Relaxed structures: Im-3m Na(110) on P63/mmc RhTe(10-10)

11 cells of Na(110) on 6 of RhTe(10-10), with [1-13] along [1-21-3]; the film is strained by +0.5% and +0.0% in the plane and −0.1% along its normal. The learned potential PET-MAD placed the film on the substrate, for up to three pairs of terminations. DFT then relaxed up to 6 Å on each side of the interface, with the rest of the substrate held and the rest of the film rigid, and the same atoms of each slab alone.

The interface (Na44Rh48Te48), relaxed in r2SCAN+rVV10:
140
Lattice="4.0058 5.6933 0 -16.0231 11.3866 0 0 0 38.4" pbc="T T F"
Te -0.003 1.421 7.51
Te -8.014 7.114 7.51
Te -4.009 7.114 7.51
Te -0.003 7.114 7.51
Te -12.02 12.807 7.51
Te -8.014 12.807 7.51
Rh -2.002 2.793 8.747
Rh -10.013 8.487 8.747
Rh -6.007 8.487 8.747
Rh -2.002 8.487 8.747
Rh -14.019 14.18 8.747
Rh -10.013 14.18 8.747
Rh -6.013 5.74 8.75
Rh -2.007 5.74 8.75
Rh 1.998 5.74 8.75
Rh -14.025 11.433 8.75
Rh -10.019 11.433 8.75
Rh -6.013 11.433 8.75
Te -4.009 4.268 9.705
Te -0.003 4.268 9.705
Te -12.02 9.961 9.705
Te -8.015 9.961 9.705
Te -4.009 9.961 9.705
Te -12.02 15.655 9.705
Te -2.003 1.423 10.972
Te -10.015 7.116 10.972
Te -6.009 7.116 10.972
Te -2.003 7.116 10.972
Te -14.02 12.81 10.972
Te -10.015 12.81 10.972
Rh -4.005 2.849 12.057
Rh 0 2.849 12.057
Rh -4.006 5.69 12.056
Rh -0.001 5.69 12.056
Rh 4.005 5.69 12.056
Rh -12.017 8.542 12.057
Rh -8.011 8.542 12.057
Rh -4.005 8.542 12.057
Rh -12.018 11.384 12.056
Rh -8.012 11.384 12.056
Rh -4.006 11.384 12.056
Rh -12.017 14.235 12.057
Te -6.009 4.27 13.233
Te -2.003 4.27 13.233
Te 2.003 4.27 13.233
Te -14.02 9.963 13.233
Te -10.014 9.963 13.233
Te -6.009 9.963 13.233
Te 0 1.423 14.39
Te -8.011 7.117 14.39
Te -4.006 7.117 14.39
Te 0 7.117 14.39
Te -12.017 12.81 14.39
Te -8.011 12.81 14.39
Rh -2.026 2.845 15.541
Rh 1.983 2.847 15.539
Rh -5.988 5.69 15.536
Rh -1.987 5.688 15.539
Rh 2.023 5.691 15.539
Rh -10.03 8.544 15.542
Rh -6.03 8.542 15.538
Rh -2.025 8.538 15.537
Rh -14 11.384 15.539
Rh -9.99 11.387 15.542
Rh -5.987 11.387 15.537
Rh -10.031 14.234 15.541
Te -4.014 4.259 16.675
Te -0.001 4.271 16.668
Te -12.014 9.967 16.671
Te -8.004 9.968 16.679
Te -4.006 9.963 16.67
Te -12.017 15.65 16.672
Te -10 7.118 17.856
Te -6.01 7.117 17.854
Te -2.016 7.11 17.852
Te 1.991 7.113 17.855
Te -14.018 12.806 17.851
Te -10 12.807 17.859
Rh -0.028 2.825 18.909
Rh -7.985 5.705 18.916
Rh -4 5.692 18.917
Rh 0.015 5.7 18.919
Rh -8.018 8.535 18.929
Rh -4.031 8.522 18.917
Rh -0.044 8.52 18.932
Rh -16.006 11.396 18.915
Rh -11.985 11.404 18.924
Rh -7.964 11.4 18.934
Rh -12.032 14.216 18.922
Rh -8.022 14.224 18.913
Te -2.011 4.245 20.09
Te 1.996 4.263 20.103
Te -14.015 9.965 20.104
Te -10.004 9.979 20.101
Te -5.966 9.963 20.157
Te -2.04 9.956 20.151
Na -1.918 1.393 21.141
Na -9.945 7.142 21.108
Na -5.991 7.104 21.142
Na -2.137 7.08 21.083
Na -14.09 12.811 21.117
Na -9.874 12.835 21.15
Na -4 3.942 22.35
Na -0.052 4.368 22.395
Na -8.003 10.041 22.376
Na -11.983 10.217 22.388
Na -12.019 15.491 22.408
Na -3.977 9.954 22.78
Na -1.434 7.09 24.919
Na -6.425 12.41 24.924
Na -15.479 12.065 24.967
Na -12.272 13.104 24.988
Na -7.028 8.188 25.086
Na -2.086 2.961 25.152
Na -4.793 5.562 25.167
Na -9.241 14.755 25.229
Na 1.481 4.585 25.301
Na -9.761 10.704 25.251
Na 0.854 2.453 28.069
Na -1.695 5.041 28.069
Na -7.521 6.076 28.069
Na 1.583 6.594 28.069
Na -4.244 7.629 28.069
Na -10.07 8.664 28.069
Na -0.966 9.181 28.069
Na -6.793 10.217 28.069
Na -12.62 11.252 28.069
Na -9.342 12.805 28.069
Na -11.891 15.392 28.069
Na -2.059 2.975 31.022
Na 1.219 4.527 31.022
Na -4.608 5.562 31.022
Na -1.33 7.115 31.022
Na -7.157 8.15 31.022
Na -3.88 9.703 31.022
Na -9.706 10.738 31.022
Na -15.533 11.773 31.022
Na -6.429 12.291 31.022
Na -12.255 13.326 31.022
Na -8.978 14.879 31.022

The strained slab of Im-3m Na(110) alone (Na44), relaxed in r2SCAN+rVV10:
44
Lattice="4.0058 5.6933 0 -16.0231 11.3866 0 0 0 22.4" pbc="T T F"
Na 0.904 2.438 6.79
Na -1.683 5.007 6.798
Na -7.552 6.091 6.792
Na 1.575 6.594 6.826
Na -4.253 7.572 6.792
Na -10.027 8.59 6.808
Na -0.982 9.169 6.8
Na -6.786 10.192 6.805
Na -12.597 11.195 6.818
Na -9.344 12.807 6.788
Na -11.88 15.396 6.841
Na -2.029 2.946 9.729
Na 1.196 4.504 9.703
Na -4.624 5.527 9.719
Na -1.328 7.103 9.716
Na -7.134 8.126 9.727
Na -3.895 9.689 9.701
Na -9.728 10.693 9.701
Na -15.545 11.748 9.693
Na -6.438 12.257 9.724
Na -12.272 13.278 9.711
Na -8.982 14.849 9.734
Na 0.858 2.432 12.659
Na -1.691 5.02 12.659
Na -7.518 6.055 12.659
Na 1.586 6.573 12.659
Na -4.24 7.608 12.659
Na -10.067 8.643 12.659
Na -0.963 9.161 12.659
Na -6.789 10.196 12.659
Na -12.616 11.231 12.659
Na -9.338 12.784 12.659
Na -11.888 15.371 12.659
Na -2.055 2.954 15.612
Na 1.222 4.507 15.612
Na -4.604 5.542 15.612
Na -1.327 7.094 15.612
Na -7.153 8.13 15.612
Na -3.876 9.682 15.612
Na -9.702 10.717 15.612
Na -15.529 11.753 15.612
Na -6.425 12.27 15.612
Na -12.252 13.305 15.612
Na -8.974 14.858 15.612
